Relaxed structures: Fm-3m Pd(111) on P-3m1 CaZn2As2(0001)

9 cells of Pd(111) on 4 of CaZn2As2(0001), with [01-1] along [11-20]; the film is strained by +0.0% and +0.0% in the plane and +0.2% along its normal. The learned potential PET-MAD placed the film on the substrate, for up to three pairs of terminations. DFT then relaxed up to 6 Å on each side of the interface, with the rest of the substrate held and the rest of the film rigid, and the same atoms of each slab alone.

The interface (As32Ca16Pd54Zn32), relaxed in r2SCAN+rVV10:
134
Lattice="8.2672 0 0 -4.1336 7.1596 0 0 0 51.84" pbc="T T F"
Zn 2.067 1.195 6.532
Zn 6.2 1.195 6.532
Zn 0 4.774 6.532
Zn 4.134 4.774 6.532
As -0.003 2.387 6.906
As 4.131 2.387 6.906
As -2.07 5.967 6.906
As 2.064 5.967 6.906
Ca 0.002 0.005 8.845
Ca 4.136 0.005 8.845
Ca -2.064 3.585 8.845
Ca 2.069 3.585 8.845
As 2.067 1.193 10.646
As 6.2 1.193 10.646
As 0 4.773 10.646
As 4.133 4.773 10.646
Zn 0 2.386 11.413
Zn 4.134 2.386 11.413
Zn -2.067 5.966 11.413
Zn 2.067 5.966 11.413
Zn 2.067 1.193 13.228
Zn 6.2 1.193 13.228
Zn 0 4.773 13.228
Zn 4.134 4.773 13.228
As 0 2.386 14
As 4.134 2.386 14
As -2.067 5.966 14
As 2.067 5.966 14
Ca 0 0 15.802
Ca 4.134 0 15.802
Ca -2.067 3.58 15.802
Ca 2.067 3.58 15.802
As 2.067 1.193 17.604
As 6.2 1.193 17.604
As 0 4.773 17.604
As 4.134 4.773 17.604
Zn 0 2.386 18.376
Zn 4.134 2.386 18.376
Zn -2.067 5.966 18.376
Zn 2.067 5.966 18.376
Zn 2.067 1.193 20.191
Zn 6.2 1.193 20.191
Zn 0 4.773 20.191
Zn 4.134 4.773 20.191
As 0 2.386 20.963
As 4.134 2.386 20.963
As -2.067 5.966 20.963
As 2.067 5.966 20.963
Ca 0 0 22.765
Ca 4.134 0 22.765
Ca -2.067 3.58 22.765
Ca 2.067 3.58 22.765
As 2.067 1.193 24.567
As 6.2 1.193 24.567
As 0 4.773 24.567
As 4.134 4.773 24.567
Zn 0 2.386 25.339
Zn 4.134 2.386 25.339
Zn -2.067 5.966 25.339
Zn 2.067 5.966 25.339
Zn 2.067 1.193 27.154
Zn 6.2 1.193 27.154
Zn 0 4.773 27.154
Zn 4.134 4.773 27.154
As 0.011 2.38 27.912
As 4.134 2.379 27.914
As -2.06 5.97 27.914
As 2.073 5.963 27.934
Ca 0.033 0.012 29.728
Ca 4.12 0.008 29.736
Ca 2.073 3.546 29.728
Ca -2.057 3.575 29.656
As 6.215 1.156 31.469
As 0.041 4.78 31.468
As 4.113 4.785 31.455
As 2.081 1.185 31.934
Zn -0.082 2.435 32.005
Zn 4.25 2.441 31.991
Zn -2.055 5.837 31.992
Zn 2.08 5.96 32.194
Pd 6.196 1.958 33.881
Pd -0.66 4.402 33.882
Pd 4.792 4.397 33.884
Pd 3.4 1.992 34.215
Pd 2.062 4.368 34.192
Pd -2.087 6.807 34.212
Pd 0.65 6.789 34.156
Pd 3.453 6.777 34.191
Pd 0.689 1.994 34.263
Pd -0.722 2.809 36.293
Pd 4.829 2.799 36.275
Pd -2.072 5.167 36.273
Pd 6.191 0.425 36.38
Pd 0.666 5.174 36.381
Pd 3.463 5.166 36.392
Pd 0.682 0.405 36.477
Pd 3.442 0.405 36.458
Pd 2.061 2.795 36.478
Pd 6.191 3.591 38.55
Pd 4.822 1.22 38.625
Pd 7.559 1.221 38.628
Pd 0.66 3.592 38.628
Pd 3.454 3.59 38.631
Pd -0.708 5.962 38.625
Pd 2.056 5.979 38.629
Pd 4.824 5.962 38.631
Pd 2.06 1.203 38.675
Pd 0.648 2.019 40.861
Pd 3.404 2.019 40.861
Pd 6.16 2.019 40.861
Pd -0.73 4.405 40.861
Pd 2.026 4.405 40.861
Pd 4.782 4.405 40.861
Pd -2.108 6.792 40.861
Pd 0.648 6.792 40.861
Pd 3.404 6.792 40.861
Pd 0.651 0.427 43.09
Pd 3.407 0.427 43.09
Pd 6.163 0.427 43.09
Pd -0.727 2.813 43.09
Pd 2.029 2.813 43.09
Pd 4.785 2.813 43.09
Pd -2.104 5.2 43.09
Pd 0.651 5.2 43.09
Pd 3.407 5.2 43.09
Pd 2.028 1.225 45.346
Pd 4.784 1.225 45.346
Pd 7.539 1.225 45.346
Pd 0.65 3.612 45.346
Pd 3.406 3.612 45.346
Pd 6.161 3.612 45.346
Pd -0.728 5.998 45.346
Pd 2.028 5.998 45.346
Pd 4.784 5.998 45.346

The strained slab of Fm-3m Pd(111) alone (Pd54), relaxed in r2SCAN+rVV10:
54
Lattice="8.2672 0 0 -4.1336 7.1596 0 0 0 25.6" pbc="T T F"
Pd 0.699 1.993 7.207
Pd 3.455 1.994 7.208
Pd 6.211 1.991 7.205
Pd -0.68 4.381 7.207
Pd 2.075 4.38 7.205
Pd 4.832 4.377 7.206
Pd -2.058 6.766 7.207
Pd 0.698 6.766 7.206
Pd 3.456 6.765 7.205
Pd 0.697 0.402 9.463
Pd 3.453 0.401 9.461
Pd 6.208 0.401 9.46
Pd -0.68 2.787 9.461
Pd 2.076 2.788 9.462
Pd 4.832 2.789 9.463
Pd -2.059 5.175 9.463
Pd 0.697 5.173 9.462
Pd 3.453 5.174 9.46
Pd -0.682 1.197 11.686
Pd 2.075 1.198 11.686
Pd 4.831 1.199 11.686
Pd -2.059 3.585 11.687
Pd 0.697 3.583 11.686
Pd 3.452 3.585 11.685
Pd -3.438 5.971 11.686
Pd -0.681 5.972 11.685
Pd 2.074 5.972 11.685
Pd 0.697 1.993 13.912
Pd 3.452 1.993 13.912
Pd 6.208 1.993 13.912
Pd -0.681 4.38 13.912
Pd 2.074 4.38 13.912
Pd 4.83 4.38 13.912
Pd -2.059 6.766 13.912
Pd 0.697 6.766 13.912
Pd 3.452 6.766 13.912
Pd 0.7 0.402 16.14
Pd 3.455 0.402 16.14
Pd 6.211 0.402 16.14
Pd -0.678 2.788 16.14
Pd 2.077 2.788 16.14
Pd 4.833 2.788 16.14
Pd -2.056 5.175 16.14
Pd 0.7 5.175 16.14
Pd 3.455 5.175 16.14
Pd -0.68 1.2 18.395
Pd 2.076 1.2 18.395
Pd 4.832 1.2 18.395
Pd -2.058 3.587 18.395
Pd 0.698 3.587 18.395
Pd 3.454 3.587 18.395
Pd -3.435 5.973 18.395
Pd -0.68 5.973 18.395
Pd 2.076 5.973 18.395
